Y4BiSbS3 (P-6m2)

This crystal was modelled from Y4As2Se3 (P-6m2; itself a randomly generated crystal) by replacing Se by S, then replacing As by Sb, then replacing 50% of the Sb by Bi in an ordered pattern.

How was it computed?
Structure relaxed by PBEsol in the program VASP. Relaxed separately: the machine-learned potential PET-OMat-S.

Computing times, on virtual CPUs of a shared server
Method | k-points | One run
PBEsol (VASP) | 3×3×3 | 5.6 min on 2 CPUs
r2SCAN (VASP) | 3×3×3 | 6 min on 4 CPUs
PET-OMat-S | n/a | under 1 s on 1 CPU
One run is the wall time to compute the 18-atom cell from scratch, at fixed geometry with those k-points, plus any analysis of its bands, orbitals and charges, which differs between methods.

The formation energy's elemental references include the S8 molecule.

Where are the atoms?
{"space_group": "P-6m2 (No. 187)", "abc_angstrom": [8.371, 8.371, 7.967], "angles": [90, 90, 120], "sites": [["Bi", "1a", 0, 0, 0], ["Sb", "1b", 0, 0, 0.5], ["Sb", "1e", 0.6667, 0.3333, 0], ["Bi", "1f", 0.6667, 0.3333, 0.5], ["S", "6n", 0.2022, 0.4044, 0.2501], ["Y", "6n", 0.322, 0.161, 0.2507], ["Y", "1c", 0.3333, 0.6667, 0], ["Y", "1d", 0.3333, 0.6667, 0.5]]}

What does the calculation predict?
Property | PBEsol | PET-OMat-S
Formation energy (eV/atom) | −1.518 | −1.458
Volume per atom (Å³) | 26.86 | 28.25

It has no band gap in PBEsol.

What is known of its stability?
At 0 K, PET-OMat-S finds it unstable, with imaginary vibration at the zone centre (down to 32i cm⁻¹).